Relaxed crystal structures

AgBiTe2 (P63mc), relaxed in r2SCAN+rVV10:
{"group": "P6_3mc", "cell": {"a": 4.481, "c": 14.91}, "sites": [["Ag", "2a", 0, 0, 0], ["Te", "2b", "1/3", "2/3", 0.0737], ["Bi", "2b", "1/3", "2/3", 0.7047], ["Te", "2a", 0, 0, 0.3154]]}

BiAuTe2 (P3m1), relaxed in r2SCAN+rVV10:
{"group": "P3m1", "cell": {"a": 4.489, "c": 7.278}, "sites": [["Bi", "1a", 0, 0, 0], ["Te", "1b", "1/3", "2/3", 0.2259], ["Te", "1c", "2/3", "1/3", 0.7273], ["Au", "1b", "1/3", "2/3", 0.5983]]}

AgBiTe2 (P2/m), relaxed in r2SCAN+rVV10:
{"group": "P2/m", "cell": {"a": 7.75, "b": 4.461, "c": 7.508, "beta": 89.55}, "sites": [["Bi", "1a", 0, 0, 0], ["Bi", "1e", 0.5, 0.5, 0], ["Te", "2m", 0.3274, 0, 0.2346], ["Te", "2n", 0.8351, 0.5, 0.2443], ["Ag", "2m", 0.3383, 0, 0.6025]]}

AgBiTe2 (P21/m), relaxed in r2SCAN+rVV10:
{"group": "P2_1/m", "cell": {"a": 7.617, "b": 4.477, "c": 7.372, "beta": 90.16}, "sites": [["Bi", "2e", 0.7333, 0.25, 0.0434], ["Te", "2e", 0.101, 0.25, 0.2291], ["Te", "2e", 0.4337, 0.25, 0.7329], ["Ag", "2e", 0.0741, 0.25, 0.6097]]}

AgBiSe2 (P21/m), relaxed in r2SCAN+rVV10:
{"group": "P2_1/m", "cell": {"a": 7.206, "b": 4.229, "c": 7.016, "beta": 85.74}, "sites": [["Bi", "2e", 0.7301, 0.25, 0.0302], ["Se", "2e", 0.0772, 0.25, 0.2223], ["Se", "2e", 0.4463, 0.25, 0.7426], ["Ag", "2e", 0.1112, 0.25, 0.5933]]}

AgBiTe2 (R3m), relaxed in r2SCAN+rVV10:
{"group": "R3m", "cell": {"a": 4.465, "c": 87.969}, "sites": [["Bi", "3a", 0, 0, 0], ["Bi", "3a", 0, 0, 0.0852], ["Bi", "3a", 0, 0, 0.1702], ["Bi", "3a", 0, 0, 0.2553], ["Ag", "3a", 0, 0, 0.7169], ["Ag", "3a", 0, 0, 0.8019], ["Ag", "3a", 0, 0, 0.887], ["Ag", "3a", 0, 0, 0.6297], ["Te", "3a", 0, 0, 0.6857], ["Te", "3a", 0, 0, 0.7707], ["Te", "3a", 0, 0, 0.8558], ["Te", "3a", 0, 0, 0.9417], ["Te", "3a", 0, 0, 0.3963], ["Te", "3a", 0, 0, 0.4814], ["Te", "3a", 0, 0, 0.5666], ["Te", "3a", 0, 0, 0.3113]]}

AgBiTe2 (R3m), relaxed in r2SCAN+rVV10:
{"group": "R3m", "cell": {"a": 4.437, "c": 43.338}, "sites": [["Bi", "3a", 0, 0, 0], ["Bi", "3a", 0, 0, 0.1741], ["Ag", "3a", 0, 0, 0.7688], ["Ag", "3a", 0, 0, 0.5903], ["Te", "3a", 0, 0, 0.7058], ["Te", "3a", 0, 0, 0.8814], ["Te", "3a", 0, 0, 0.4628], ["Te", "3a", 0, 0, 0.2887]]}

AgBiTe2 (P3m1), relaxed in PBEsol:
{"group": "P3m1", "cell": {"a": 4.479, "c": 7.322}, "sites": [["Bi", "1a", 0, 0, 0], ["Te", "1b", "1/3", "2/3", 0.2228], ["Te", "1c", "2/3", "1/3", 0.7343], ["Ag", "1b", "1/3", "2/3", 0.5961]]}

AgBiTe2 (Pnma), relaxed in PBEsol:
{"group": "Pnma", "cell": {"a": 7.345, "b": 4.509, "c": 15.377}, "sites": [["Bi", "4c", 0.2415, 0.25, 0.0215], ["Ag", "4c", 0.7328, 0.75, 0.1989], ["Te", "4c", 0.6007, 0.25, 0.1094], ["Te", "4c", 0.0906, 0.75, 0.1383]]}

AgBiTe2 (P3m1), relaxed in PBEsol:
{"group": "P3m1", "cell": {"a": 8.83, "c": 7.248}, "sites": [["Bi", "1a", 0, 0, 0], ["Bi", "3d", 0.5084, 0.4916, 0.1032], ["Te", "1c", "2/3", "1/3", 0.3532], ["Te", "3d", 0.1568, 0.8432, 0.3073], ["Te", "1b", "1/3", "2/3", 0.8513], ["Te", "3d", 0.8199, 0.1801, 0.8027], ["Ag", "1b", "1/3", "2/3", 0.4571], ["Ag", "3d", 0.1682, 0.8318, 0.6868]]}

AgBiTe2 (P3m1), relaxed in r2SCAN+rVV10:
{"group": "P3m1", "cell": {"a": 8.895, "c": 7.392}, "sites": [["Bi", "1a", 0, 0, 0.01], ["Bi", "3d", 0.508, 0.492, 0.1006], ["Te", "1c", "2/3", "1/3", 0.344], ["Te", "3d", 0.1587, 0.8413, 0.3049], ["Te", "1b", "1/3", "2/3", 0.8527], ["Te", "3d", 0.824, 0.176, 0.8105], ["Ag", "1b", "1/3", "2/3", 0.4624], ["Ag", "3d", 0.1702, 0.8298, 0.6791]]}
